Relaxed surfaces of Mo5SiB2 (I4/mcm)

Miller indices refer to the conventional cell with roughly a = 6.0 Å, c = 11.0 Å. A slab's termination, or an adsorbate's site, needn't be the most stable one. Unless it was free, the lattice is the bulk crystal's, which may come from another functional.

A (001) slab (8 B, 20 Mo and 4 Si atoms), relaxed in RPBE with the first 18 atoms held:
32
Lattice="6.0735 0 0 0 6.0735 0 0 0 24.504" pbc="T T F"
Si 0 0 6.081
Si 3.037 3.037 6.081
Mo 4.106 1.07 7.333
Mo 1.07 1.967 7.333
Mo 5.004 4.106 7.333
Mo 1.967 5.004 7.333
Mo 0 0 8.831
B 2.3 0.737 8.831
B 5.337 2.3 8.831
Mo 3.037 3.037 8.831
B 0.737 3.774 8.831
B 3.774 5.337 8.831
Mo 4.034 0.997 10.382
Mo 0.997 2.04 10.382
Mo 5.077 4.034 10.382
Mo 2.04 5.077 10.382
Si 0 0 11.622
Si 3.037 3.037 11.622
Mo 2.033 1.004 12.837
Mo 5.069 2.033 12.837
Mo 1.004 4.041 12.837
Mo 4.041 5.069 12.837
B 3.747 0.711 14.424
B 0.711 2.326 14.424
B 5.363 3.747 14.424
B 2.326 5.363 14.424
Mo 0 0 14.485
Mo 3.037 3.037 14.485
Mo 1.991 1.046 15.832
Mo 5.027 1.991 15.832
Mo 1.046 4.083 15.832
Mo 4.083 5.027 15.832

A (001) slab (8 B, 20 Mo and 4 Si atoms), relaxed in RPBE with the first 20 atoms held:
32
Lattice="6.0735 0 0 0 6.0735 0 0 0 24.504" pbc="T T F"
Mo 1.991 1.046 6.158
Mo 5.028 1.991 6.158
Mo 1.046 4.082 6.158
Mo 4.082 5.028 6.158
Mo 0 0 7.506
Mo 3.037 3.037 7.506
B 3.749 0.712 7.564
B 0.712 2.325 7.564
B 5.361 3.749 7.564
B 2.325 5.361 7.564
Mo 2.04 0.997 9.143
Mo 5.077 2.04 9.143
Mo 0.997 4.034 9.143
Mo 4.034 5.077 9.143
Si 0 0 10.382
Si 3.037 3.037 10.382
Mo 4.034 0.997 11.622
Mo 0.997 2.04 11.622
Mo 5.077 4.034 11.622
Mo 2.04 5.077 11.622
Mo 0 0 13.162
B 2.346 0.691 13.232
B 5.383 2.346 13.232
Mo 3.037 3.037 13.162
B 0.691 3.727 13.232
B 3.727 5.383 13.232
Mo 4.134 1.097 14.688
Mo 1.097 1.939 14.688
Mo 4.976 4.134 14.688
Mo 1.939 4.976 14.688
Si 0 0 15.942
Si 3.037 3.037 15.942

A (001) slab with O added as an adsorbate (8 B, 20 Mo, 1 O and 4 Si atoms), relaxed in RPBE with the first 18 atoms held:
33
Lattice="6.0735 0 0 0 6.0735 0 0 0 24.504" pbc="T T F"
Si 0 0 6.081
Si 3.037 3.037 6.081
Mo 4.106 1.07 7.333
Mo 1.07 1.967 7.333
Mo 5.004 4.106 7.333
Mo 1.967 5.004 7.333
Mo 0 0 8.831
B 2.3 0.737 8.831
B 5.337 2.3 8.831
Mo 3.037 3.037 8.831
B 0.737 3.774 8.831
B 3.774 5.337 8.831
Mo 4.034 0.997 10.382
Mo 0.997 2.04 10.382
Mo 5.077 4.034 10.382
Mo 2.04 5.077 10.382
Si 0 0 11.622
Si 3.037 3.037 11.622
Mo 2.038 0.999 12.835
Mo 4.052 5.059 12.834
Mo 5.06 2.018 12.851
Mo 1.018 4.051 12.851
B 0.727 2.31 14.335
B 3.732 0.723 14.416
B 2.314 5.378 14.416
Mo 3.057 3.047 14.489
B 5.362 3.748 14.459
Mo 6.063 6.054 14.489
Mo 4.039 5.072 15.831
Mo 1.941 1.096 15.888
Mo 5.154 1.957 15.889
Mo 1.08 3.957 15.889
O 0.678 2.358 17.131

A (001) slab with O added as an adsorbate (8 B, 20 Mo, 1 O and 4 Si atoms), relaxed in RPBE with the first 18 atoms held:
33
Lattice="6.0735 0 0 0 6.0735 0 0 0 24.504" pbc="T T F"
Si 0 0 6.081
Si 3.037 3.037 6.081
Mo 4.106 1.07 7.333
Mo 1.07 1.967 7.333
Mo 5.004 4.106 7.333
Mo 1.967 5.004 7.333
Mo 0 0 8.831
B 2.3 0.737 8.831
B 5.337 2.3 8.831
Mo 3.037 3.037 8.831
B 0.737 3.774 8.831
B 3.774 5.337 8.831
Mo 4.034 0.997 10.382
Mo 0.997 2.04 10.382
Mo 5.077 4.034 10.382
Mo 2.04 5.077 10.382
Si 0 0 11.622
Si 3.037 3.037 11.622
Mo 2.019 1.018 12.832
Mo 4.054 5.056 12.832
Mo 5.064 2.028 12.864
Mo 1.009 4.046 12.864
B 3.746 0.709 14.372
B 0.722 2.315 14.425
B 5.352 3.758 14.425
B 2.328 5.364 14.372
Mo 0 0 14.498
Mo 3.037 3.037 14.498
Mo 2.04 0.997 15.827
Mo 4.034 5.077 15.827
Mo 5.069 2.032 15.916
Mo 1.005 4.041 15.916
O 0 3.037 17.279
